Relaxed point defects in Sc3V7C8 (R-3m)

Each is one defect in a periodic cell, named by the atoms that it adds and removes. Nearby atoms may have rearranged, and its site needn't be the most stable one. Unless it was free, the lattice is the bulk crystal's, which may come from another functional.

One interstitial H atom (C32HSc12V28), relaxed in r2SCAN with the lattice free:
73
Lattice="-3.0634 -5.306 0 -0.0019 10.6131 -0.0043 -0.0193 17.6979 -23.8017" pbc="T T T"
Sc -3.081 12.389 -23.763
Sc -1.549 15.041 -23.763
C -3.051 19.447 -22.535
C -1.52 22.099 -22.535
C -3.058 14.144 -22.109
C -1.526 16.797 -22.106
V -1.655 18.641 -21.342
V -2.959 21.162 -21.326
V -0.124 21.293 -21.342
V -1.428 23.815 -21.325
C -3.064 14.147 -20.518
C -1.533 16.801 -20.519
C -3.072 19.457 -20.159
C -1.54 22.112 -20.159
Sc -3.074 12.383 -18.89
Sc -1.541 15.038 -18.89
Sc -3.069 17.688 -18.852
Sc -1.539 20.342 -18.846
C -1.56 13.279 -17.377
C -3.066 15.91 -17.358
C -0.021 15.928 -17.379
C -1.527 18.574 -17.358
V -1.562 11.498 -16.394
V -3.067 14.15 -16.408
V -0.019 14.172 -16.394
V -1.531 16.8 -16.407
H -0.016 12.388 -15.733
V -1.545 9.733 -14.102
V -3.069 12.379 -14.101
V -1.535 15.037 -14.101
V -3.073 7.078 -14.035
C -3.072 5.298 -13.107
C -1.531 7.967 -13.107
C -3.073 10.615 -13.118
C -1.549 13.273 -13.108
V -0.011 8.848 -11.9
V -3.071 8.853 -11.894
V -1.545 11.495 -11.894
V -1.538 16.804 -11.896
C -1.543 9.732 -10.675
C -0.01 12.384 -10.674
C -1.541 15.039 -10.678
C -0.011 17.689 -10.678
V -3.071 5.308 -9.701
V -1.539 7.961 -9.701
V -1.546 13.271 -9.706
V -0.014 15.924 -9.701
V -3.065 3.536 -7.428
V -1.533 6.189 -7.428
V -1.549 11.504 -7.422
V -0.017 14.157 -7.422
C -3.063 1.767 -6.462
C -1.532 4.419 -6.462
C -1.549 9.736 -6.485
C -0.018 12.389 -6.484
Sc -1.548 7.966 -4.982
Sc -0.017 10.62 -4.982
Sc -1.54 2.656 -4.932
Sc -0.008 5.309 -4.932
C -1.544 6.195 -3.674
C -0.012 8.848 -3.674
C -1.55 0.893 -3.313
C -0.018 3.546 -3.313
V -1.658 4.492 -2.507
V -2.961 7.013 -2.49
V -0.126 7.145 -2.507
V -1.429 9.666 -2.49
C -1.558 0.898 -1.724
C -0.026 3.55 -1.724
C -1.565 6.208 -1.299
C -0.034 8.861 -1.298
Sc -1.534 2.652 -0.066
Sc -0.003 5.305 -0.065
